Relaxed point defects in Y3Zr2N4 (C2/m)

Each is one defect in a periodic cell, named by the atoms that it adds and removes. Nearby atoms may have rearranged, and its site needn't be the most stable one. Unless it was free, the lattice is the bulk crystal's, which may come from another functional.

One N vacancy (N31Y24Zr16), relaxed in r2SCAN:
71
Lattice="4.3227 -6.8291 -7.1814 -4.3227 -6.8291 7.1814 -2.756 0 -14.0906" pbc="T T T"
Y 0.362 -6.829 -15.636
N -1.215 -8.54 -14.909
N -1.215 -5.118 -14.909
Y -2.746 -6.829 -14.092
N 1.414 -6.829 -13.413
Y -0.164 -8.534 -12.693
Y -0.164 -5.124 -12.693
N -1.778 -10.252 -11.92
N -1.771 -6.829 -11.917
N -1.778 -3.407 -11.92
Zr 2.542 -6.829 -11.485
Zr -3.153 -8.542 -11.357
Zr -3.153 -5.116 -11.357
Zr -3.171 -11.962 -11.336
Zr -3.171 -1.697 -11.336
Zr -0.984 -10.252 -9.806
Zr -0.993 -6.829 -9.796
Zr -0.984 -3.406 -9.806
N 3.349 -6.829 -9.373
N -2.338 -11.948 -9.229
N -2.334 -8.537 -9.236
N -2.334 -5.121 -9.236
N -2.338 -1.71 -9.229
Y 1.731 -8.534 -8.579
Y -4.047 -6.829 -8.596
Y 1.731 -5.124 -8.579
Y -3.974 -10.23 -8.454
Y -3.974 -3.428 -8.454
N 0.151 -10.235 -7.854
N 0.151 -6.829 -7.87
N 0.151 -3.423 -7.854
N -5.549 -8.539 -7.737
N -5.549 -5.12 -7.737
Y -1.34 -8.575 -7.068
Y -1.34 -5.083 -7.068
Y -1.378 -11.953 -7.047
Y -1.378 -1.705 -7.047
Y -7.075 -6.829 -6.91
N 2.781 -8.536 -6.358
N 2.781 -5.123 -6.358
N -2.913 -10.23 -6.228
N -2.913 -3.429 -6.228
Y 1.214 -10.239 -5.623
Y 1.206 -6.829 -5.638
Y 1.214 -3.419 -5.623
Y -4.525 -8.575 -5.49
Y -4.525 -5.083 -5.49
N -0.431 -11.96 -4.854
N -0.425 -8.529 -4.856
N -0.425 -5.129 -4.856
N -0.431 -1.698 -4.854
N -6.1 -6.829 -4.737
Zr -1.787 -10.22 -4.302
Zr -1.787 -3.438 -4.302
Zr -1.717 -6.829 -4.183
Zr 0.384 -11.938 -2.751
Zr 0.384 -1.72 -2.751
Zr 0.415 -8.553 -2.733
Zr 0.415 -5.105 -2.733
Zr -5.283 -6.829 -2.636
N -0.974 -10.248 -2.175
N -0.964 -6.829 -2.176
N -0.974 -3.41 -2.175
Y -2.597 -8.547 -1.378
Y -2.597 -5.111 -1.378
N -4.162 -6.829 -0.687
Y -0.005 -10.249 0.004
Y -0.005 -3.409 0.004
N -1.538 -8.534 0.825
N -1.538 -5.124 0.825
Y -3.098 -6.829 1.551
